Relaxed crystal structures

Ir12Ga12Ge16H (R-3m), no spin, relaxed in r2SCAN:
{"group": "R-3m", "cell": {"a": 12.326, "c": 15.198}, "sites": [["Ir", "18h", 0.1129, 0.8871, 0.139], ["Ir", "18h", 0.1133, 0.8867, 0.6363], ["Ga", "18f", 0.2467, 0, 0], ["Ga", "18g", 0.25, 0, 0.5], ["Ge", "6c", 0, 0, 0.1078], ["Ge", "6c", 0, 0, 0.4142], ["Ge", "18h", 0.1096, 0.8904, 0.3061], ["Ge", "18h", 0.1115, 0.8885, 0.8015], ["H", "3a", 0, 0, 0]]}

Pd4In3Sb5 (P-43m), relaxed in r2SCAN:
{"group": "P-43m", "cell": {"a": 6.508}, "sites": [["Pd", "4e", 0.2499, 0.2499, 0.2499], ["Sb", "1a", 0, 0, 0], ["In", "3c", 0, 0.5, 0.5], ["Sb", "1b", 0.5, 0.5, 0.5], ["Sb", "3d", 0.5, 0, 0]]}

Pd4In3GaSb4 (P-43m), relaxed in r2SCAN:
{"group": "P-43m", "cell": {"a": 6.423}, "sites": [["Pd", "4e", 0.2427, 0.2427, 0.2427], ["Ga", "1a", 0, 0, 0], ["In", "3c", 0, 0.5, 0.5], ["Sb", "1b", 0.5, 0.5, 0.5], ["Sb", "3d", 0.5, 0, 0]]}

PdInSb (Cmce), relaxed in r2SCAN:
{"group": "Cmce", "cell": {"a": 12.332, "b": 6.536, "c": 6.509}, "sites": [["Pd", "8d", 0.1187, 0, 0], ["In", "8e", 0.25, 0.2514, 0.25], ["Sb", "8f", 0, 0.3401, 0.1594]]}

PdInSb (P4/nmm), relaxed in r2SCAN:
{"group": "P4/nmm", "origin": 1, "cell": {"a": 4.603, "c": 6.444}, "sites": [["In", "2a", 0, 0, 0], ["Sb", "2b", 0, 0, 0.5], ["Pd", "2c", 0, 0.5, 0.2498]]}

PdInSb (Aem2), relaxed in r2SCAN:
{"group": "Aem2", "cell": {"a": 6.515, "b": 12.277, "c": 6.548}, "sites": [["Pd", "8d", 0.7478, 0.3678, 0], ["In", "4a", 0, 0, 0.2484], ["Sb", "4b", 0.5, 0, 0.2448], ["Sb", "4c", 0.9152, 0.25, 0.3378], ["In", "4c", 0.5928, 0.25, 0.6545]]}
